Relaxed crystal structures

K4OS (Pnna), relaxed in HSE06:
{"group": "Pnna", "cell": {"a": 7.128, "b": 13.922, "c": 7.198}, "sites": [["O", "4c", 0.25, 0, 0.1955], ["S", "4d", 0.697, 0.25, 0.25], ["K", "8e", 0.9846, 0.1105, 0.0433], ["K", "8e", 0.3762, 0.1247, 0.4233]]}

K2H(NH2) (Pnna), relaxed in HSE06:
{"group": "Pnna", "cell": {"a": 7.075, "b": 14.302, "c": 4.022}, "sites": [["N", "4c", 0.25, 0, 0.3099], ["H", "4d", 0.6114, 0.25, 0.25], ["K", "8e", 0.9191, 0.1301, 0.1448], ["H", "8e", 0.1543, 0.0277, 0.4724]]}

BaNH (Pnna), relaxed in HSE06:
{"group": "Pnna", "cell": {"a": 7.124, "b": 14.37, "c": 3.974}, "sites": [["Ba", "4c", 0.25, 0, 0.1718], ["Ba", "4d", 0.5929, 0.25, 0.25], ["N", "8e", 0.9478, 0.125, 0.2268], ["H", "8e", 0.8603, 0.1319, 0.4306]]}

Cs2H(NH2) (Pnna), relaxed in HSE06:
{"group": "Pnna", "cell": {"a": 7.842, "b": 16.262, "c": 4.525}, "sites": [["N", "4c", 0.25, 0, 0.2864], ["H", "4d", 0.6033, 0.25, 0.25], ["Cs", "8e", 0.9115, 0.1301, 0.1564], ["H", "8e", 0.1561, 0.0173, 0.43]]}

Cs2(NH2)I (Pnna), relaxed in HSE06:
{"group": "Pnna", "cell": {"a": 8.816, "b": 16.2, "c": 5.627}, "sites": [["N", "4c", 0.25, 0, 0.1627], ["I", "4d", 0.5739, 0.25, 0.25], ["Cs", "8e", 0.9236, 0.1027, 0.2053], ["H", "8e", 0.2759, 0.0473, 0.2762]]}

Li4NBr (P4/mmm), relaxed in r2SCAN:
{"group": "P4/mmm", "cell": {"a": 3.608, "c": 5.997}, "sites": [["Li", "4i", 0, 0.5, 0.1786], ["N", "1a", 0, 0, 0], ["Br", "1d", 0.5, 0.5, 0.5]]}

CsHTe (Pnna), relaxed in HSE06:
{"group": "Pnna", "cell": {"a": 6.398, "b": 20.174, "c": 6.497}, "sites": [["Cs", "4c", 0.25, 0, 0.2549], ["Cs", "4d", 0.2514, 0.25, 0.25], ["Te", "8e", 0.7437, 0.1249, 0.2272], ["H", "8e", 0.9224, 0.1255, 0.4164]]}

CsSeH (Pnna), relaxed in HSE06:
{"group": "Pnna", "cell": {"a": 6.091, "b": 19.087, "c": 6.118}, "sites": [["Cs", "4c", 0.25, 0, 0.2424], ["Cs", "4d", 0.2501, 0.25, 0.25], ["Se", "8e", 0.7422, 0.125, 0.2438], ["H", "8e", 0.912, 0.1244, 0.4166]]}

CsOH (Pnna), relaxed in HSE06:
{"group": "Pnna", "cell": {"a": 4.35, "b": 16.514, "c": 7.255}, "sites": [["Cs", "4c", 0.25, 0, 0.2317], ["Cs", "4d", 0.2558, 0.25, 0.25], ["O", "8e", 0.7189, 0.1262, 0.1483], ["H", "8e", 0.8773, 0.1273, 0.0545]]}

CsSH (Pnna), relaxed in HSE06:
{"group": "Pnna", "cell": {"a": 5.922, "b": 18.452, "c": 5.931}, "sites": [["Cs", "4c", 0.25, 0, 0.2357], ["Cs", "4d", 0.2493, 0.25, 0.25], ["S", "8e", 0.7394, 0.1249, 0.2535], ["H", "8e", 0.9033, 0.1236, 0.4119]]}

CsSeH (P21/m), relaxed in HSE06:
{"group": "P2_1/m", "cell": {"a": 5.026, "b": 5.65, "c": 7.606, "beta": 101.2}, "sites": [["Cs", "2e", 0.2364, 0.25, 0.2557], ["Se", "2e", 0.2586, 0.25, 0.7541], ["H", "2e", 0.5119, 0.25, 0.8882]]}

CsSeH (Cmc21), relaxed in HSE06:
{"group": "Cmc2_1", "cell": {"a": 5.086, "b": 13.974, "c": 5.556}, "sites": [["Cs", "4a", 0, 0.1226, 0], ["Se", "4a", 0, 0.3857, 0.0018], ["H", "4a", 0, 0.4686, 0.8364]]}
